Relaxed crystal structures

InIrTeS3 (P3m1), relaxed in r2SCAN+rVV10:
{"group": "P3m1", "cell": {"a": 3.893, "c": 10.441}, "sites": [["S", "1a", 0, 0, 0], ["Ir", "1b", "1/3", "2/3", 0.1152], ["Te", "1c", "2/3", "1/3", 0.2219], ["S", "1c", "2/3", "1/3", 0.456], ["In", "1a", 0, 0, 0.6108], ["S", "1b", "1/3", "2/3", 0.7243]]}

Re3InAs5Te (Fmm2), relaxed in r2SCAN+rVV10:
{"group": "Fmm2", "cell": {"a": 12.353, "b": 12.365, "c": 9.386}, "sites": [["Re", "4a", 0, 0, 0.342], ["Re", "4a", 0, 0, 0.6514], ["Re", "16e", 0.1647, 0.1678, -0.0091], ["In", "8b", 0.25, 0.25, 0.2424], ["As", "16e", 0.1262, 0.127, 0.4944], ["Te", "8d", 0.1715, 0, 0.1667], ["As", "8d", 0.1521, 0, 0.8388], ["As", "8c", 0, 0.1679, 0.1553], ["As", "8c", 0, 0.169, 0.8255]]}

TlInTeSe4 (I-4), relaxed in r2SCAN+rVV10:
{"group": "I-4", "cell": {"a": 7.57, "c": 7.068}, "sites": [["In", "2c", 0, 0.5, 0.25], ["Tl", "2d", 0, 0.5, 0.75], ["Te", "2a", 0, 0, 0], ["Se", "8g", 0.192, 0.3208, 0.008]]}

In2TeSe5 (R3m), relaxed in r2SCAN+rVV10:
{"group": "R3m", "cell": {"a": 4.006, "c": 47.487}, "sites": [["Se", "3a", 0, 0, 0], ["In", "3a", 0, 0, 0.695], ["Se", "3a", 0, 0, 0.3966], ["In", "3a", 0, 0, 0.4497], ["Se", "3a", 0, 0, 0.1424], ["Se", "3a", 0, 0, 0.8709], ["Te", "3a", 0, 0, 0.5721], ["Se", "3a", 0, 0, 0.2729]]}

KInHfTeSe6 (P312), relaxed in r2SCAN+rVV10:
{"group": "P312", "cell": {"a": 6.765, "c": 7.893}, "sites": [["In", "1a", 0, 0, 0], ["K", "1b", 0, 0, 0.5], ["Hf", "1c", "1/3", "2/3", 0], ["Te", "1e", "2/3", "1/3", 0], ["Se", "6l", 0.3341, -0.0115, 0.1983]]}

CaIn2TeSe6 (C2/m), relaxed in r2SCAN+rVV10:
{"group": "C2/m", "cell": {"a": 6.811, "b": 11.835, "c": 7.28, "beta": 108.86}, "sites": [["Te", "2b", 0, 0.5, 0], ["In", "4g", 0, 0.1607, 0], ["Ca", "2c", 0, 0, 0.5], ["Se", "4i", 0.2504, 0, 0.2352], ["Se", "8j", 0.2523, 0.3306, 0.2291]]}

CaScInTeSe6 (C2), relaxed in r2SCAN+rVV10:
{"group": "C2", "cell": {"a": 6.801, "b": 11.783, "c": 7.22, "beta": 108.88}, "sites": [["Te", "2a", 0, 0.5, 0], ["In", "2a", 0, 0.1621, 0], ["Sc", "2a", 0, 0.8381, 0], ["Ca", "2b", 0, 0.0056, 0.5], ["Se", "4c", 0.2469, -0.0016, 0.2324], ["Se", "4c", 0.2526, 0.3347, 0.2301], ["Se", "4c", 0.2485, 0.6741, 0.2279]]}

PbScInTeSe6 (C2), relaxed in r2SCAN+rVV10:
{"group": "C2", "cell": {"a": 6.814, "b": 11.852, "c": 7.378, "beta": 108.32}, "sites": [["Te", "2a", 0, 0.5, 0], ["In", "2a", 0, 0.1612, 0], ["Sc", "2a", 0, 0.839, 0], ["Pb", "2b", 0, 0.0027, 0.5], ["Se", "4c", 0.2448, -0.0015, 0.2286], ["Se", "4c", 0.2477, 0.3319, 0.2221], ["Se", "4c", 0.2429, 0.6741, 0.2195]]}

NaInHfTeSe6 (C2), relaxed in r2SCAN+rVV10:
{"group": "C2", "cell": {"a": 6.768, "b": 11.72, "c": 7.325, "beta": 109.37}, "sites": [["Te", "2a", 0, 0.5, 0], ["In", "2a", 0, 0.1641, 0], ["Hf", "2a", 0, 0.8364, 0], ["Na", "2b", 0, 0.0073, 0.5], ["Se", "4c", 0.2457, -0.0045, 0.2279], ["Se", "4c", 0.2581, 0.3329, 0.2264], ["Se", "4c", 0.2448, 0.6746, 0.2247]]}

NaInZrTeSe6 (C2), relaxed in r2SCAN+rVV10:
{"group": "C2", "cell": {"a": 6.787, "b": 11.754, "c": 7.313, "beta": 109.34}, "sites": [["Te", "2a", 0, 0.5, 0], ["In", "2a", 0, 0.164, 0], ["Zr", "2a", 0, 0.8365, 0], ["Na", "2b", 0, 0.0059, 0.5], ["Se", "4c", 0.2476, -0.0032, 0.229], ["Se", "4c", 0.255, 0.333, 0.2273], ["Se", "4c", 0.2458, 0.6729, 0.2255]]}

LiInHfTeSe6 (C2), relaxed in r2SCAN+rVV10:
{"group": "C2", "cell": {"a": 6.757, "b": 11.64, "c": 6.847, "beta": 110.59}, "sites": [["Te", "2a", 0, 0.5, 0], ["In", "2a", 0, 0.1642, 0], ["Hf", "2a", 0, 0.8369, 0], ["Li", "2b", 0, 0.0065, 0.5], ["Se", "4c", 0.2514, -0.0048, 0.2474], ["Se", "4c", 0.2674, 0.3344, 0.2466], ["Se", "4c", 0.2536, 0.6729, 0.2437]]}

NaInSnTeSe6 (C2), relaxed in r2SCAN+rVV10:
{"group": "C2", "cell": {"a": 6.751, "b": 11.732, "c": 7.412, "beta": 109.09}, "sites": [["Te", "2a", 0, 0.5, 0], ["In", "2a", 0, 0.1628, 0], ["Sn", "2a", 0, 0.836, 0], ["Na", "2b", 0, 0.001, 0.5], ["Se", "4c", 0.2454, -0.0042, 0.2296], ["Se", "4c", 0.2585, 0.3292, 0.2262], ["Se", "4c", 0.2486, 0.672, 0.2259]]}

CaScInTeSe6 (C2), relaxed in r2SCAN:
{"group": "C2", "cell": {"a": 6.831, "b": 11.854, "c": 7.318, "beta": 108.76}, "sites": [["Te", "2a", 0, 0.5, 0], ["In", "2a", 0, 0.162, 0], ["Sc", "2a", 0, 0.8382, 0], ["Ca", "2b", 0, 0.0056, 0.5], ["Se", "4c", 0.2444, -0.0017, 0.2287], ["Se", "4c", 0.2526, 0.3361, 0.2265], ["Se", "4c", 0.249, 0.6733, 0.2239]]}
